Relaxed surfaces of ZrSn2O6 (P42/mnm)

Miller indices refer to the conventional cell with roughly a = 4.8 Å, c = 9.7 Å. A slab's termination, or an adsorbate's site, needn't be the most stable one. Unless it was free, the lattice is the bulk crystal's, which may come from another functional.

A (110) slab (36 O, 12 Sn and 6 Zr atoms), relaxed in r2SCAN:
54
Lattice="6.7928 0 0 0 9.662 0 0 0 24.4592" pbc="T T F"
O 0 0 7.537
O 0 3.206 7.537
O 0 6.456 7.537
Zr 0 4.831 8.609
Sn 0 1.604 8.717
O 2.139 1.65 8.669
O 4.654 1.65 8.669
O 2.15 4.831 8.681
O 4.643 4.831 8.681
O 2.139 8.012 8.669
O 4.654 8.012 8.669
Sn 0 8.058 8.717
Zr 3.396 0 8.923
Sn 3.396 3.231 8.918
Sn 3.396 6.431 8.918
O 0 0 10.144
O 0 3.157 10.189
O 0 6.505 10.189
O 3.396 0 10.899
O 3.396 3.204 10.908
O 3.396 6.458 10.908
Zr 0 0 12.23
O 1.379 1.599 12.23
Sn 3.396 1.622 12.23
O 5.414 1.599 12.23
Sn 0 3.221 12.23
O 1.332 4.831 12.23
Zr 3.396 4.831 12.23
O 5.461 4.831 12.23
Sn 0 6.441 12.23
Sn 3.396 8.04 12.23
O 1.379 8.063 12.23
O 5.414 8.063 12.23
O 3.396 0 13.56
O 3.396 3.204 13.552
O 3.396 6.458 13.552
O 0 0 14.315
O 0 3.157 14.271
O 0 6.505 14.271
Zr 3.396 0 15.536
Sn 3.396 3.231 15.542
Sn 3.396 6.431 15.542
Sn 0 1.604 15.742
Sn 0 8.058 15.742
O 2.139 1.65 15.79
O 4.654 1.65 15.79
Zr 0 4.831 15.85
O 2.15 4.831 15.778
O 4.643 4.831 15.778
O 2.139 8.012 15.79
O 4.654 8.012 15.79
O 0 0 16.922
O 0 3.206 16.922
O 0 6.456 16.922

A (110) slab with H added as an adsorbate (1 H, 36 O, 12 Sn and 6 Zr atoms), relaxed in r2SCAN with the first 36 atoms held:
55
Lattice="6.7928 0 0 0 9.662 0 0 0 24.4592" pbc="T T F"
O 0 0 6.287
O 0 3.206 6.287
O 0 6.456 6.287
O 2.139 1.65 7.419
O 4.654 1.65 7.419
Zr 0 4.831 7.359
O 2.15 4.831 7.431
O 4.643 4.831 7.431
O 2.139 8.012 7.419
O 4.654 8.012 7.419
Sn 0 1.604 7.467
Sn 0 8.058 7.467
Zr 3.396 0 7.673
Sn 3.396 3.231 7.668
Sn 3.396 6.431 7.668
O 0 0 8.894
O 0 3.157 8.939
O 0 6.505 8.939
O 3.396 0 9.649
O 3.396 3.204 9.658
O 3.396 6.458 9.658
Zr 0 0 10.98
O 1.379 1.599 10.98
Sn 3.396 1.622 10.98
O 5.414 1.599 10.98
Sn 0 3.221 10.98
O 1.332 4.831 10.98
Zr 3.396 4.831 10.98
O 5.461 4.831 10.98
Sn 0 6.441 10.98
Sn 3.396 8.04 10.98
O 1.379 8.063 10.98
O 5.414 8.063 10.98
O 3.396 0 12.31
O 3.396 3.204 12.302
O 3.396 6.458 12.302
O 0.013 3.183 13.017
O 0.013 6.479 13.017
O 6.788 0 13.151
Zr 3.432 0 14.27
Sn 3.396 3.221 14.333
Sn 3.396 6.441 14.333
Sn 0.011 1.663 14.417
Sn 0.011 7.999 14.417
O 4.711 1.593 14.525
O 2.13 4.831 14.498
O 4.668 4.831 14.502
O 4.711 8.068 14.526
O 2.104 1.561 14.573
Zr 0.001 4.831 14.639
O 2.104 8.1 14.573
O 0.014 3.178 15.698
O 0.014 6.484 15.698
O 6.708 0 15.752
H 0.414 0.001 16.573

A (110) slab (36 O, 12 Sn and 6 Zr atoms), relaxed in HSE06+D4 with the first 36 atoms held:
54
Lattice="6.7928 0 0 0 9.662 0 0 0 24.4592" pbc="T T F"
O 0 0 6.287
O 0 3.206 6.287
O 0 6.456 6.287
O 2.139 1.65 7.419
O 4.654 1.65 7.419
Zr 0 4.831 7.359
O 2.15 4.831 7.431
O 4.643 4.831 7.431
O 2.139 8.012 7.419
O 4.654 8.012 7.419
Sn 0 1.604 7.467
Sn 0 8.058 7.467
Zr 3.396 0 7.673
Sn 3.396 3.231 7.668
Sn 3.396 6.431 7.668
O 0 0 8.894
O 0 3.157 8.939
O 0 6.505 8.939
O 3.396 0 9.649
O 3.396 3.204 9.658
O 3.396 6.458 9.658
Zr 0 0 10.98
O 1.379 1.599 10.98
Sn 3.396 1.622 10.98
O 5.414 1.599 10.98
Sn 0 3.221 10.98
O 1.332 4.831 10.98
Zr 3.396 4.831 10.98
O 5.461 4.831 10.98
Sn 0 6.441 10.98
Sn 3.396 8.04 10.98
O 1.379 8.063 10.98
O 5.414 8.063 10.98
O 3.396 0 12.31
O 3.396 3.204 12.302
O 3.396 6.458 12.302
O 0 0 13.046
O 0 3.155 13.006
O 0 6.507 13.006
Zr 3.396 0 14.27
Sn 3.396 3.231 14.276
Sn 3.396 6.431 14.276
Sn 0 1.603 14.465
O 2.144 1.649 14.512
O 4.648 1.649 14.512
O 2.154 4.831 14.506
O 4.638 4.831 14.506
O 2.144 8.013 14.512
O 4.648 8.013 14.512
Sn 0 8.059 14.465
Zr 0 4.831 14.566
O 0 0 15.632
O 0 3.21 15.627
O 0 6.452 15.627

A (110) slab with H added as an adsorbate (1 H, 36 O, 12 Sn and 6 Zr atoms, net moment 1 μB), relaxed in HSE06+D4 with the first 36 atoms held:
55
Lattice="6.7928 0 0 0 9.662 0 0 0 24.4592" pbc="T T F"
O 0 0 6.287
O 0 3.206 6.287
O 0 6.456 6.287
O 2.139 1.65 7.419
O 4.654 1.65 7.419
Zr 0 4.831 7.359
O 2.15 4.831 7.431
O 4.643 4.831 7.431
O 2.139 8.012 7.419
O 4.654 8.012 7.419
Sn 0 1.604 7.467
Sn 0 8.058 7.467
Zr 3.396 0 7.673
Sn 3.396 3.231 7.668
Sn 3.396 6.431 7.668
O 0 0 8.894
O 0 3.157 8.939
O 0 6.505 8.939
O 3.396 0 9.649
O 3.396 3.204 9.658
O 3.396 6.458 9.658
Zr 0 0 10.98
O 1.379 1.599 10.98
Sn 3.396 1.622 10.98
O 5.414 1.599 10.98
Sn 0 3.221 10.98
O 1.332 4.831 10.98
Zr 3.396 4.831 10.98
O 5.461 4.831 10.98
Sn 0 6.441 10.98
Sn 3.396 8.04 10.98
O 1.379 8.063 10.98
O 5.414 8.063 10.98
O 3.396 0 12.31
O 3.396 3.204 12.302
O 3.396 6.458 12.302
O 0.014 3.179 12.992
O 0.008 6.484 12.993
O 6.785 9.619 13.121
Zr 3.431 0.021 14.254
Sn 3.397 6.464 14.273
O 4.743 1.521 14.441
Sn 0.011 1.644 14.366
Sn 3.397 3.256 14.388
O 2.111 4.939 14.438
O 4.685 4.935 14.443
Sn 0.01 7.977 14.397
O 2.066 1.474 14.491
O 4.686 8.018 14.523
Zr 0.002 4.839 14.593
O 2.124 8.038 14.559
O 0.015 3.176 15.622
O 0.01 6.473 15.671
O 6.712 9.634 15.702
H 0.353 9.622 16.555

A (110) slab with H added as an adsorbate (1 H, 36 O, 12 Sn and 6 Zr atoms), relaxed in HSE06+D4 with the first 36 atoms held:
55
Lattice="6.7928 0 0 0 9.662 0 0 0 24.4592" pbc="T T F"
O 0 0 6.287
O 0 3.206 6.287
O 0 6.456 6.287
O 2.139 1.65 7.419
O 4.654 1.65 7.419
Zr 0 4.831 7.359
O 2.15 4.831 7.431
O 4.643 4.831 7.431
O 2.139 8.012 7.419
O 4.654 8.012 7.419
Sn 0 1.604 7.467
Sn 0 8.058 7.467
Zr 3.396 0 7.673
Sn 3.396 3.231 7.668
Sn 3.396 6.431 7.668
O 0 0 8.894
O 0 3.157 8.939
O 0 6.505 8.939
O 3.396 0 9.649
O 3.396 3.204 9.658
O 3.396 6.458 9.658
Zr 0 0 10.98
O 1.379 1.599 10.98
Sn 3.396 1.622 10.98
O 5.414 1.599 10.98
Sn 0 3.221 10.98
O 1.332 4.831 10.98
Zr 3.396 4.831 10.98
O 5.461 4.831 10.98
Sn 0 6.441 10.98
Sn 3.396 8.04 10.98
O 1.379 8.063 10.98
O 5.414 8.063 10.98
O 3.396 0 12.31
O 3.396 3.204 12.302
O 3.396 6.458 12.302
O 0.012 3.182 13
O 0.012 6.48 13
O 6.789 0 13.128
Zr 3.43 0 14.257
Sn 3.396 3.221 14.319
Sn 3.396 6.441 14.319
Sn 0.011 1.663 14.387
Sn 0.011 7.999 14.387
O 2.105 1.559 14.542
O 4.708 1.589 14.495
O 2.133 4.832 14.478
O 4.665 4.831 14.48
O 2.106 8.102 14.542
O 4.707 8.073 14.496
Zr 0.002 4.831 14.603
O 6.712 0 15.712
O 0.013 3.182 15.651
O 0.013 6.48 15.651
H 0.405 0 16.538
